Relaxed surfaces of SrLa4Pt4 (I4/m)

Miller indices refer to the conventional cell with roughly a = 9.7 Å, c = 5.9 Å. A slab's termination, or an adsorbate's site, needn't be the most stable one. Unless it was free, the lattice is the bulk crystal's, which may come from another functional.

A (110) slab (16 La, 16 Pt and 4 Sr atoms), relaxed in r2SCAN:
36
Lattice="5.9328 0 0 0 13.6652 0 0 0 29.3052" pbc="T T F"
Sr 0 0.108 8.005
Pt 2.966 9.791 9.149
Pt 0 2.856 9.193
La 2.966 2.944 9.406
La 0 9.74 9.367
Pt 0 12.301 10.623
Pt 2.966 5.461 10.732
La 2.966 12.211 10.704
La 0 5.389 10.769
La 2.966 8.322 11.608
La 0 1.47 11.693
Pt 2.966 1.352 11.814
Pt 0 8.186 11.792
La 2.966 3.917 13.224
La 0 10.731 13.218
Pt 0 4.012 13.323
Pt 2.966 10.809 13.298
Sr 2.966 13.648 14.644
Sr 0 6.849 14.661
Pt 2.966 2.821 15.982
Pt 0 9.689 16.007
La 0 2.916 16.082
La 2.966 9.766 16.087
Pt 0 5.481 17.491
Pt 2.966 12.311 17.513
La 2.966 5.362 17.612
La 0 12.176 17.697
La 2.966 1.444 18.536
Pt 0 1.371 18.573
La 0 8.287 18.602
Pt 2.966 8.196 18.682
La 0 3.888 19.9
La 2.966 10.758 19.938
Pt 2.966 3.977 20.112
Pt 0 10.706 20.156
Sr 2.966 6.725 21.3

A (110) slab (8 La, 8 Pt and 2 Sr atoms), relaxed in r2SCAN with the first 7 atoms held:
18
Lattice="5.9328 0 0 2.9664 6.8326 0 0 0 27.9639" pbc="T T F"
La 5.933 1.437 11.707
Pt 2.966 1.341 11.795
La 2.966 3.887 13.215
Pt 5.933 3.975 13.311
Sr 2.966 0 14.653
Pt 2.966 2.858 15.994
La 5.933 2.945 16.09
Sr 5.933 0.095 7.981
Pt 5.933 2.832 9.155
La 2.966 2.884 9.375
Pt 2.966 5.47 10.619
La 5.933 5.357 10.715
Pt 5.933 5.502 17.52
La 2.966 5.377 17.647
Pt 5.933 1.404 18.577
La 2.966 1.467 18.566
La 5.933 3.883 19.902
Pt 2.966 3.915 20.079

A (310) slab (16 La, 16 Pt and 4 Sr atoms), relaxed in r2SCAN:
36
Lattice="5.9328 0 0 2.9664 15.2781 0 0 0 25.2499" pbc="T T F"
La 2.966 12.269 7.881
Pt 5.933 6.229 7.969
Sr 5.933 3.057 8.095
La 2.966 6.432 8.128
Pt 5.933 12.171 8.066
Pt 2.966 15.158 8.147
Pt 2.966 9.338 8.236
La 5.933 9.235 8.266
La 5.933 14.98 8.252
La 5.933 6.078 10.807
La 5.933 0.208 11.042
Pt 2.966 6.073 10.974
Pt 2.966 0.082 11.091
La 2.966 9.013 11.14
Sr 5.933 12.211 11.141
La 2.966 3.089 11.23
Pt 5.933 3.129 11.162
Pt 5.933 9.076 11.168
La 5.933 15.245 14.02
Sr 2.966 6.123 14.109
Pt 2.966 9.258 14.082
La 5.933 9.321 14.11
Pt 2.966 15.204 14.088
La 5.933 2.848 14.208
Pt 2.966 2.974 14.159
Pt 5.933 12.261 14.276
La 2.966 12.256 14.443
La 2.966 3.354 16.998
Pt 5.933 8.996 17.014
La 2.966 9.099 16.984
Pt 5.933 3.176 17.103
La 5.933 11.902 17.122
Sr 0 -0.001 17.155
Pt 2.966 6.163 17.184
Pt 2.966 12.105 17.281
La 5.933 6.065 17.368

A (100) slab (12 La, 12 Pt and 3 Sr atoms), relaxed in r2SCAN:
27
Lattice="5.9328 0 0 0 9.6627 0 0 0 29.0274" pbc="T T F"
Pt 0 1.021 7.913
La 2.966 0.867 8.005
Pt 2.966 7.769 8.678
La 0 7.999 8.746
Sr 2.966 4.848 9.759
La 0 1.741 10.714
Pt 2.966 1.88 10.665
La 2.966 8.589 11.415
Pt 0 8.605 11.583
Pt 2.966 5.89 12.658
La 0 5.879 12.794
Pt 0 2.954 13.436
La 2.966 3.083 13.431
Sr 0 0 14.514
La 2.966 6.58 15.597
Pt 0 6.709 15.591
La 0 3.784 16.234
Pt 2.966 3.773 16.369
Pt 0 1.058 17.445
La 2.966 1.073 17.613
La 0 7.921 18.313
Pt 2.966 7.783 18.362
Sr 2.966 4.814 19.268
La 0 1.664 20.281
Pt 2.966 1.894 20.35
La 2.966 8.796 21.023
Pt 0 8.642 21.114
